Relaxed structures from a DFT study of Mg on Ga's site in Ga2O3 (C2/m)

They can include metastable forms and reference structures, such as a clean host or a free molecule. Learned potentials proposed many of the starting structures, and made any amorphous part.

A periodic cell (Ga67MgO102, net moment 1 μB), relaxed in HSE06:
170
Lattice="-3.3507 -4.5598 -11.2842 -1.3888 -12.1593 5.641 -10.8679 6.0797 -5.6454" pbc="T T T"
Ga -13.531 1.513 -15.266
O -13.057 -4.56 -13.494
O -13.057 -1.519 -13.493
O -13.059 1.52 -13.496
Ga -10.172 0.002 -12.952
Ga -10.175 -3.041 -12.947
O -9.183 -4.56 -12.663
O -9.188 -1.52 -12.652
Ga -13.398 -6.08 -12.34
Ga -13.398 -3.04 -12.335
Ga -13.4 0.003 -12.337
O -11.517 -6.084 -11.655
O -11.518 -3.037 -11.652
O -11.51 0.004 -11.653
O -5.389 -4.56 -11.647
O -13.571 -7.603 -10.933
O -7.439 -6.085 -10.926
O -13.566 -4.56 -10.931
O -7.441 -3.042 -10.917
O -13.568 -1.515 -10.927
Ga -11.709 -10.648 -10.249
Ga -11.697 -7.593 -10.241
Ga -5.563 -6.087 -10.227
Ga -11.682 -4.556 -10.242
Ga -5.548 -3.044 -10.236
Ga -11.685 -1.52 -10.239
Ga -11.684 1.522 -10.24
O -9.777 -7.58 -9.913
O -3.65 -6.09 -9.908
O -9.776 -4.553 -9.934
O -9.777 -1.523 -9.911
O -9.772 1.516 -9.923
Ga -8.838 -9.12 -9.803
Ga -8.767 -6.056 -9.6
Ga -8.786 -3.041 -9.616
Ga -8.802 -0.006 -9.598
O -12.023 -12.164 -9.083
O -12.037 -9.129 -9.1
O -5.915 -7.62 -9.062
O -12.038 -6.073 -9.093
O -5.879 -4.559 -9.084
O -12.03 -3.037 -9.083
O -5.882 -1.526 -9.072
O -12.021 0.002 -9.081
O -12.014 3.045 -9.083
O -8.371 -9.177 -7.943
O -8.277 -6.007 -7.87
O -8.345 -12.164 -7.819
O -8.327 -3.02 -7.846
O -8.327 0.003 -7.836
Ga -5.44 -13.679 -7.304
Ga -5.418 -10.642 -7.304
Ga -11.596 -9.111 -7.319
Ga -5.429 -7.594 -7.281
Ga -11.561 -6.093 -7.317
Ga -5.443 -4.558 -7.304
Ga -11.57 -3.044 -7.307
Ga -5.431 -1.52 -7.295
Ga -11.565 -0.001 -7.306
Ga -11.561 3.04 -7.308
O -10.603 -7.62 -7.069
O -4.443 -12.163 -7.02
O -10.564 -10.623 -7.046
O -4.435 -9.122 -7.022
O -4.441 -6.072 -7.022
O -10.586 -4.562 -7.02
O -4.444 -3.04 -7.015
O -10.584 -1.521 -7.012
O -10.579 1.519 -7.014
O -10.58 4.561 -7.016
Ga -8.665 -13.706 -6.683
Ga -8.661 -4.562 -6.699
Ga -2.539 -3.042 -6.687
Ga -8.669 -1.52 -6.679
Ga -8.664 1.524 -6.684
Ga -8.697 -10.718 -6.565
Mg -8.679 -7.523 -6.61
O -6.777 -13.677 -5.999
O -6.783 -10.639 -6.032
O -12.914 -9.129 -6.004
O -6.731 -7.621 -5.972
O -12.904 -6.078 -6.008
O -6.763 -4.537 -5.998
O -6.772 -1.51 -6.001
O -6.772 1.525 -6.007
O -8.824 -9.197 -5.277
O -2.701 -4.562 -5.282
O -8.831 -3.015 -5.28
O -2.695 -1.518 -5.282
O -8.827 0.006 -5.277
O -8.829 3.038 -5.281
O -8.833 -12.189 -5.244
O -8.818 -5.996 -5.237
Ga -6.923 -12.171 -4.575
Ga -6.936 -9.107 -4.611
Ga -13.056 -7.595 -4.604
Ga -6.948 -6.079 -4.603
Ga -6.938 -3.037 -4.601
Ga -6.936 -0.001 -4.595
Ga -6.937 3.037 -4.6
O -5.026 -15.2 -4.273
O -5.016 -12.163 -4.277
O -5.021 -9.128 -4.264
O -11.139 -7.594 -4.285
O -5.031 -6.079 -4.261
O -11.172 -4.546 -4.263
O -5.023 -3.032 -4.268
O -11.172 -1.509 -4.263
O -5.024 0.003 -4.272
O -11.156 1.519 -4.268
Ga -4.035 -13.685 -3.98
Ga -4.029 -10.642 -3.977
Ga -10.162 -9.124 -3.991
Ga -4.046 -7.601 -3.987
Ga -10.166 -6.059 -3.981
Ga -4.046 -4.558 -3.99
Ga -10.174 -3.032 -3.989
Ga -4.034 -1.515 -3.986
Ga -10.165 0 -3.982
Ga -10.166 3.039 -3.981
O -7.255 -10.643 -3.444
O -7.293 -7.6 -3.431
O -7.265 -4.548 -3.439
O -7.273 -1.518 -3.435
O -7.276 1.521 -3.439
O -3.577 -13.683 -2.206
O -3.582 -10.641 -2.201
O -9.721 -9.122 -2.21
O -3.585 -7.603 -2.208
O -9.721 -6.075 -2.202
O -3.573 -4.558 -2.218
O -9.714 -3.039 -2.213
O -3.575 -1.516 -2.211
O -3.58 1.512 -2.203
Ga -6.817 -10.638 -1.665
Ga -6.825 -7.596 -1.662
Ga -6.829 -4.556 -1.675
Ga -6.819 -1.522 -1.661
O -5.83 -12.159 -1.374
O -5.836 -9.114 -1.366
O -5.836 -6.073 -1.363
O -11.971 -4.558 -1.376
O -5.831 -3.044 -1.36
Ga -10.058 -7.601 -1.057
Ga -3.916 -6.084 -1.072
Ga -10.059 -4.557 -1.054
Ga -3.912 -3.033 -1.07
Ga -3.918 -12.162 -1.046
Ga -3.927 -9.121 -1.045
Ga -3.924 -0.007 -1.041
O -2.044 -9.111 -0.36
O -8.171 -7.601 -0.367
O -2.039 -6.076 -0.359
O -8.163 -4.56 -0.367
O -2.035 -3.043 -0.359
O -4.077 -4.559 0.326
O -4.089 -10.636 0.364
O -4.095 -7.588 0.371
O -10.23 -6.086 0.357
Ga -2.204 -10.635 1.046
Ga -2.213 -7.595 1.048
Ga -2.188 -4.557 1.044
O -6.414 -9.116 1.381
O -6.438 -6.095 1.363
Ga -5.428 -10.638 1.662
Ga -5.424 -7.601 1.684
O -2.54 -12.159 2.203
O -2.559 -9.111 2.208
O -2.577 -6.06 2.214
Ga -2.089 -12.159 3.978

A periodic cell (Ga67MgO102, charge +1, net moment 2 μB), relaxed in HSE06:
170
Lattice="-3.3507 -4.5598 -11.2842 -1.3888 -12.1593 5.641 -10.8679 6.0797 -5.6454" pbc="T T T"
Ga -13.532 1.513 -15.269
O -13.046 -4.567 -13.49
O -13.048 -1.517 -13.498
O -13.05 1.526 -13.5
Ga -10.176 -3.044 -12.953
Ga -10.163 -0.008 -12.958
O -9.186 -4.563 -12.665
O -9.184 -1.526 -12.656
Ga -13.398 -6.082 -12.335
Ga -13.384 -3.041 -12.339
Ga -13.389 0.002 -12.342
O -11.513 -3.04 -11.651
O -11.503 0.013 -11.658
O -11.511 -6.095 -11.639
O -5.392 -4.567 -11.647
O -13.57 -7.608 -10.921
O -7.443 -6.092 -10.925
O -13.552 -4.574 -10.92
O -7.442 -3.048 -10.921
O -13.557 -1.514 -10.931
Ga -11.7 -10.65 -10.256
Ga -11.697 -7.595 -10.256
Ga -5.563 -6.09 -10.228
Ga -11.676 -4.555 -10.241
Ga -5.554 -3.048 -10.234
Ga -11.683 -1.523 -10.24
Ga -11.687 1.514 -10.237
O -3.645 -6.089 -9.923
O -9.776 -4.557 -9.933
O -9.778 -1.528 -9.915
O -9.766 1.512 -9.943
Ga -8.826 -9.129 -9.811
O -9.79 -7.596 -9.83
Ga -8.768 -6.059 -9.606
Ga -8.786 -3.044 -9.619
Ga -8.801 -0.016 -9.603
O -12.021 -12.158 -9.088
O -12.013 -9.113 -9.081
O -5.913 -7.621 -9.059
O -12.012 -6.092 -9.068
O -5.891 -4.567 -9.083
O -12.028 -3.04 -9.079
O -5.893 -1.529 -9.075
O -12.017 0.003 -9.082
O -11.965 3.06 -9.092
O -8.379 -9.185 -7.942
O -8.334 -6.029 -7.86
O -8.346 -12.171 -7.824
O -8.333 -3.025 -7.846
O -8.328 0.006 -7.841
Ga -5.442 -13.676 -7.298
Ga -5.407 -10.644 -7.306
Ga -11.655 -9.164 -7.305
Ga -5.399 -7.598 -7.286
Ga -11.632 -6.021 -7.295
Ga -5.445 -4.564 -7.307
Ga -11.574 -3.022 -7.303
Ga -5.451 -1.52 -7.298
Ga -11.566 0.006 -7.303
Ga -11.557 3.044 -7.301
O -10.567 4.566 -7.053
O -4.438 -12.166 -7.016
O -10.559 -10.616 -7.048
O -4.417 -9.129 -7.021
O -4.427 -6.068 -7.028
O -10.598 -4.55 -7.004
O -4.461 -3.04 -7.017
O -10.583 -1.511 -7.01
O -10.577 1.523 -7.018
O -10.676 -7.605 -6.846
Ga -8.661 -13.714 -6.687
Ga -8.661 -4.56 -6.699
Ga -2.571 -3.047 -6.693
Ga -8.671 -1.519 -6.68
Ga -8.669 1.524 -6.691
Ga -8.676 -10.732 -6.573
Mg -8.616 -7.534 -6.593
O -6.779 -13.68 -5.998
O -6.771 -10.642 -6.034
O -12.943 -9.124 -6.001
O -6.702 -7.625 -5.976
O -12.941 -6.077 -5.998
O -6.765 -4.546 -6.002
O -6.783 -1.512 -5.999
O -6.785 1.536 -6.019
O -8.802 -9.197 -5.298
O -2.7 -4.556 -5.28
O -8.836 -3.022 -5.279
O -2.729 -1.518 -5.278
O -8.831 0.007 -5.278
O -8.831 3.047 -5.296
O -8.832 -12.189 -5.25
O -8.798 -6 -5.245
Ga -6.923 -12.175 -4.575
Ga -6.909 -9.112 -4.613
Ga -13.128 -7.594 -4.623
Ga -6.926 -6.079 -4.601
Ga -6.95 -3.041 -4.6
Ga -6.952 -0.001 -4.593
Ga -6.939 3.038 -4.606
O -11.084 -7.596 -4.526
O -5.033 -15.204 -4.271
O -5.018 -12.164 -4.271
O -5.005 -9.131 -4.262
O -5.02 -6.083 -4.261
O -11.173 -4.544 -4.271
O -5.039 -3.041 -4.263
O -11.174 -1.506 -4.259
O -5.044 0.008 -4.275
O -11.152 1.521 -4.268
Ga -4.043 -13.688 -3.975
Ga -4.023 -10.648 -3.975
Ga -10.125 -9.16 -4.017
Ga -4.03 -7.603 -3.987
Ga -10.135 -6.026 -4
Ga -4.046 -4.558 -3.991
Ga -10.177 -3.024 -3.984
Ga -4.072 -1.515 -3.98
Ga -10.164 0.001 -3.977
Ga -10.161 3.04 -3.984
O -7.262 -10.64 -3.451
O -7.288 -7.604 -3.44
O -7.271 -4.555 -3.436
O -7.279 -1.523 -3.431
O -7.286 1.525 -3.444
O -3.586 -13.682 -2.199
O -3.574 -10.646 -2.197
O -9.747 -9.105 -2.238
O -3.575 -7.604 -2.208
O -9.746 -6.088 -2.222
O -3.567 -4.554 -2.221
O -9.712 -3.045 -2.208
O -3.58 -1.519 -2.215
O -3.576 1.504 -2.209
Ga -6.828 -10.632 -1.671
Ga -6.817 -7.596 -1.67
Ga -6.826 -4.559 -1.675
Ga -6.821 -1.525 -1.659
O -5.85 -12.158 -1.377
O -5.834 -9.117 -1.371
O -5.831 -6.074 -1.364
O -11.973 -4.557 -1.374
O -5.838 -3.046 -1.329
Ga -10.055 -7.601 -1.052
Ga -3.91 -6.084 -1.077
Ga -10.067 -4.558 -1.053
Ga -3.911 -3.034 -1.071
Ga -3.955 -12.156 -1.048
Ga -3.928 -9.12 -1.045
Ga -3.928 -0.009 -1.043
O -2.047 -9.113 -0.355
O -8.172 -7.596 -0.379
O -2.038 -6.073 -0.358
O -8.163 -4.566 -0.363
O -2.032 -3.039 -0.36
O -4.072 -4.556 0.323
O -4.097 -10.639 0.37
O -4.094 -7.589 0.369
O -10.224 -6.078 0.355
Ga -2.183 -4.558 1.045
Ga -2.216 -10.624 1.056
Ga -2.215 -7.592 1.051
O -6.421 -9.114 1.376
O -6.436 -6.097 1.363
Ga -5.442 -10.638 1.662
Ga -5.422 -7.606 1.678
O -2.496 -12.174 2.197
O -2.56 -9.11 2.214
O -2.575 -6.059 2.216
Ga -2.09 -12.156 3.987

A periodic cell (Ga67MgO102, net moment 1 μB), relaxed in HSE06:
170
Lattice="-3.3507 -4.5598 -11.2842 -1.3888 -12.1593 5.641 -10.8679 6.0797 -5.6454" pbc="T T T"
Ga -13.519 1.519 -15.27
O -13.054 -4.567 -13.495
O -13.057 -1.52 -13.499
O -13.052 1.525 -13.496
Ga -10.182 -3.05 -12.957
Ga -10.18 -0.02 -12.955
O -9.189 -4.565 -12.67
O -9.194 -1.534 -12.663
Ga -13.403 -6.085 -12.336
Ga -13.4 -3.043 -12.34
Ga -13.402 -0.001 -12.338
O -5.387 -4.561 -11.651
O -11.522 -3.043 -11.657
O -11.522 -0.002 -11.653
O -11.514 -6.09 -11.649
O -13.562 -7.606 -10.922
O -7.441 -6.081 -10.926
O -13.559 -4.573 -10.92
O -7.443 -3.046 -10.922
O -13.568 -1.521 -10.929
Ga -11.677 -10.649 -10.253
Ga -11.671 -7.603 -10.261
Ga -5.554 -6.081 -10.23
Ga -11.679 -4.557 -10.248
Ga -5.55 -3.036 -10.242
Ga -11.687 -1.522 -10.243
Ga -11.688 1.512 -10.237
O -9.78 -7.604 -9.863
O -3.632 -6.079 -9.932
O -9.78 -4.556 -9.941
O -9.779 -1.524 -9.92
O -9.777 1.512 -9.923
Ga -8.778 -9.135 -9.617
Ga -8.78 -6.07 -9.618
Ga -8.788 -3.044 -9.625
Ga -8.783 -0.009 -9.634
O -12.031 -12.162 -9.09
O -12.012 -9.113 -9.08
O -5.875 -7.598 -9.069
O -12.011 -6.094 -9.075
O -5.879 -4.555 -9.088
O -12.028 -3.041 -9.083
O -5.892 -1.518 -9.085
O -12.031 0.001 -9.083
O -11.979 3.057 -9.091
O -8.324 -9.176 -7.874
O -8.324 -6.028 -7.875
O -8.339 -3.031 -7.851
O -8.334 0.002 -7.856
O -8.337 -12.173 -7.848
Ga -5.437 -13.677 -7.3
Ga -5.429 -10.642 -7.304
Ga -11.634 -9.182 -7.306
Ga -5.42 -7.601 -7.286
Ga -11.635 -6.023 -7.302
Ga -5.44 -4.561 -7.31
Ga -11.571 -3.025 -7.308
Ga -5.449 -1.517 -7.311
Ga -11.574 0.004 -7.307
Ga -11.566 3.042 -7.302
O -10.57 4.562 -7.055
O -4.44 -12.164 -7.017
O -10.597 -10.651 -7.015
O -4.43 -9.129 -7.022
O -4.432 -6.07 -7.028
O -10.598 -4.553 -7.011
O -4.457 -3.035 -7.021
O -10.584 -1.511 -7.019
O -10.584 1.521 -7.021
O -10.68 -7.602 -6.848
Ga -8.668 -13.681 -6.686
Ga -8.655 -10.627 -6.702
Mg -8.582 -7.602 -6.664
Ga -8.657 -4.577 -6.704
Ga -2.565 -3.044 -6.691
Ga -8.671 -1.521 -6.693
Ga -8.674 1.519 -6.702
O -6.775 -13.687 -6.005
O -6.756 -10.664 -6.006
O -12.94 -9.125 -6.004
O -12.941 -6.074 -6
O -6.761 -4.541 -6.007
O -6.782 -1.511 -6.01
O -6.789 1.53 -6.02
O -6.684 -7.602 -5.945
O -8.83 -12.176 -5.285
O -8.794 -9.191 -5.266
O -8.795 -6.013 -5.264
O -2.704 -4.553 -5.276
O -8.831 -3.028 -5.286
O -2.724 -1.517 -5.274
O -8.835 0.003 -5.287
O -8.835 3.042 -5.296
Ga -6.938 -12.154 -4.603
Ga -6.926 -9.114 -4.607
Ga -13.116 -7.599 -4.621
Ga -6.929 -6.089 -4.605
Ga -6.947 -3.049 -4.604
Ga -6.953 -0.003 -4.604
Ga -6.947 3.036 -4.607
O -11.094 -7.601 -4.518
O -5.024 -15.2 -4.272
O -5.021 -12.165 -4.265
O -5.018 -6.075 -4.253
O -11.165 -4.555 -4.277
O -5.035 -3.038 -4.267
O -11.16 -1.519 -4.274
O -5.043 0.008 -4.273
O -11.156 1.519 -4.277
O -5.014 -9.129 -4.25
Ga -4.036 -13.682 -3.977
Ga -4.034 -10.647 -3.975
Ga -10.128 -9.158 -4.018
Ga -4.039 -7.6 -3.979
Ga -10.128 -6.045 -4.014
Ga -4.044 -4.554 -3.974
Ga -10.169 -3.035 -3.99
Ga -4.067 -1.514 -3.973
Ga -10.172 -0.001 -3.984
Ga -10.17 3.039 -3.987
O -7.266 -10.642 -3.438
O -7.292 -7.602 -3.428
O -7.267 -4.559 -3.434
O -7.283 -1.524 -3.442
O -7.293 1.518 -3.448
O -3.586 -13.679 -2.198
O -3.575 -10.645 -2.197
O -9.752 -9.109 -2.234
O -3.578 -7.598 -2.202
O -9.749 -6.094 -2.229
O -3.574 -4.549 -2.202
O -9.713 -3.047 -2.212
O -3.583 -1.519 -2.207
O -3.583 1.515 -2.205
Ga -6.827 -10.634 -1.667
Ga -6.817 -7.599 -1.666
Ga -6.815 -4.562 -1.666
Ga -6.825 -1.525 -1.669
O -5.849 -12.159 -1.369
O -5.833 -9.12 -1.364
O -5.829 -6.08 -1.372
O -11.967 -4.558 -1.375
O -5.839 -3.039 -1.353
Ga -10.055 -7.603 -1.053
Ga -10.058 -4.562 -1.057
Ga -3.955 -12.155 -1.045
Ga -3.925 -9.115 -1.045
Ga -3.921 -6.075 -1.046
Ga -3.924 -3.036 -1.038
Ga -3.928 -0.001 -1.043
O -2.042 -9.119 -0.36
O -8.173 -7.603 -0.379
O -2.041 -6.077 -0.361
O -8.168 -4.567 -0.373
O -2.035 -3.034 -0.36
O -4.096 -10.639 0.373
O -4.09 -7.599 0.367
O -10.215 -6.077 0.353
O -4.088 -4.555 0.361
Ga -2.205 -7.597 1.049
Ga -2.21 -10.629 1.054
Ga -2.205 -4.557 1.058
O -6.429 -6.089 1.346
O -6.429 -9.118 1.369
Ga -5.442 -10.634 1.665
Ga -5.436 -7.6 1.663
O -2.5 -12.175 2.197
O -2.545 -9.119 2.21
O -2.53 -6.082 2.205
Ga -2.085 -12.157 3.984

A periodic cell (Ga67MgO102, charge -1), relaxed in HSE06:
170
Lattice="-3.3507 -4.5598 -11.2842 -1.3888 -12.1593 5.641 -10.8679 6.0797 -5.6454" pbc="T T T"
Ga -13.519 1.519 -15.268
O -13.066 -4.561 -13.498
O -13.068 -1.521 -13.495
O -13.066 1.518 -13.492
Ga -10.183 -3.041 -12.951
Ga -10.183 0.002 -12.95
O -9.19 -4.558 -12.667
O -9.199 -1.521 -12.658
Ga -13.405 -6.083 -12.339
Ga -13.417 -3.041 -12.338
Ga -13.416 -0.002 -12.335
O -11.52 -6.08 -11.661
O -5.387 -4.556 -11.65
O -11.528 -3.038 -11.657
O -11.527 -0.005 -11.652
O -13.565 -7.601 -10.933
O -7.44 -6.075 -10.927
O -13.575 -4.558 -10.932
O -7.444 -3.042 -10.918
O -13.58 -1.52 -10.927
Ga -11.686 -10.642 -10.245
Ga -11.673 -7.601 -10.238
Ga -5.556 -6.078 -10.231
Ga -11.687 -4.558 -10.248
Ga -5.545 -3.033 -10.244
Ga -11.69 -1.518 -10.245
Ga -11.687 1.522 -10.244
O -9.764 -7.599 -9.92
O -3.638 -6.079 -9.918
O -9.781 -4.555 -9.94
O -9.779 -1.521 -9.917
O -9.783 1.513 -9.907
Ga -8.779 -9.129 -9.608
Ga -8.78 -6.07 -9.61
Ga -8.79 -3.043 -9.621
Ga -8.785 -0.002 -9.629
O -12.032 -12.164 -9.084
O -12.041 -9.128 -9.097
O -5.878 -7.598 -9.076
O -12.04 -6.072 -9.098
O -5.869 -4.548 -9.088
O -12.032 -3.036 -9.088
O -5.883 -1.517 -9.082
O -12.034 0 -9.085
O -12.026 3.043 -9.083
O -8.269 -9.191 -7.882
O -8.269 -6.009 -7.885
O -8.333 0 -7.851
O -8.335 -12.172 -7.843
O -8.334 -3.028 -7.85
Ga -5.437 -13.68 -7.306
Ga -5.444 -10.641 -7.306
Ga -11.575 -9.111 -7.316
Ga -5.459 -7.599 -7.284
Ga -11.574 -6.088 -7.318
Ga -5.441 -4.558 -7.308
Ga -11.569 -3.042 -7.313
Ga -5.433 -1.518 -7.307
Ga -11.573 0 -7.312
Ga -11.569 3.039 -7.309
O -4.447 -12.162 -7.021
O -10.592 -10.639 -7.022
O -4.452 -9.122 -7.025
O -10.63 -7.6 -7.043
O -4.451 -6.077 -7.024
O -10.59 -4.56 -7.026
O -4.445 -3.037 -7.019
O -10.586 -1.519 -7.022
O -10.585 1.518 -7.018
O -10.582 4.558 -7.017
Ga -8.673 -13.675 -6.681
Ga -8.665 -10.616 -6.7
Mg -8.663 -7.6 -6.691
Ga -8.663 -4.583 -6.704
Ga -2.539 -3.041 -6.685
Ga -8.67 -1.524 -6.691
Ga -8.67 1.518 -6.694
O -6.774 -13.687 -6.006
O -6.763 -10.666 -5.999
O -12.918 -9.129 -6.004
O -12.915 -6.069 -6.004
O -6.762 -4.533 -6.003
O -6.774 -1.509 -6.011
O -6.778 1.52 -6.008
O -6.72 -7.6 -5.944
O -8.831 -12.179 -5.279
O -8.818 -9.193 -5.253
O -8.817 -6.007 -5.255
O -2.708 -4.561 -5.279
O -8.828 -3.021 -5.286
O -2.699 -1.517 -5.278
O -8.832 0.003 -5.285
O -8.834 3.035 -5.282
Ga -6.939 -12.151 -4.601
Ga -6.953 -9.108 -4.608
Ga -13.058 -7.6 -4.605
Ga -6.954 -6.09 -4.609
Ga -6.94 -3.046 -4.605
Ga -6.94 -0.002 -4.603
Ga -6.947 3.039 -4.6
O -5.019 -15.196 -4.274
O -5.02 -12.165 -4.268
O -5.03 -9.125 -4.253
O -11.15 -7.602 -4.269
O -5.031 -6.072 -4.254
O -11.167 -4.558 -4.268
O -5.024 -3.03 -4.27
O -11.157 -1.524 -4.28
O -5.028 0.005 -4.269
O -11.159 1.518 -4.28
Ga -4.029 -13.68 -3.98
Ga -4.042 -10.64 -3.978
Ga -10.16 -9.131 -3.994
Ga -4.055 -7.598 -3.981
Ga -10.157 -6.074 -3.996
Ga -4.047 -4.555 -3.977
Ga -10.167 -3.044 -3.993
Ga -4.037 -1.514 -3.978
Ga -10.175 -0.002 -3.988
Ga -10.176 3.039 -3.984
O -7.263 -10.644 -3.432
O -7.3 -7.599 -3.421
O -7.264 -4.552 -3.435
O -7.278 -1.519 -3.444
O -7.285 1.517 -3.443
O -3.58 -13.679 -2.203
O -3.587 -10.638 -2.201
O -9.727 -9.125 -2.207
O -3.589 -7.596 -2.204
O -9.724 -6.08 -2.209
O -3.583 -4.553 -2.203
O -9.715 -3.041 -2.216
O -3.583 -1.516 -2.204
O -3.591 1.521 -2.2
Ga -6.819 -10.638 -1.662
Ga -6.827 -7.597 -1.66
Ga -6.82 -4.558 -1.665
Ga -6.825 -1.52 -1.669
O -5.833 -12.159 -1.366
O -5.838 -9.116 -1.36
O -5.836 -6.079 -1.37
O -11.966 -4.56 -1.377
O -5.834 -3.035 -1.374
Ga -10.058 -7.601 -1.059
Ga -10.052 -4.561 -1.056
Ga -3.924 -12.159 -1.042
Ga -3.928 -9.115 -1.045
Ga -3.927 -6.074 -1.044
Ga -3.926 -3.036 -1.039
Ga -3.927 0.001 -1.041
O -2.042 -9.115 -0.365
O -8.173 -7.605 -0.367
O -2.041 -6.08 -0.366
O -8.167 -4.56 -0.374
O -2.038 -3.037 -0.361
O -4.094 -10.633 0.368
O -4.093 -7.598 0.368
O -10.221 -6.084 0.354
O -4.09 -4.558 0.359
Ga -2.203 -10.642 1.045
Ga -2.202 -7.603 1.042
Ga -2.208 -4.558 1.054
O -6.425 -9.117 1.374
O -6.43 -6.085 1.351
Ga -5.433 -10.633 1.666
Ga -5.437 -7.594 1.668
O -2.545 -12.162 2.204
O -2.545 -9.121 2.204
O -2.523 -6.088 2.197
Ga -2.085 -12.16 3.977
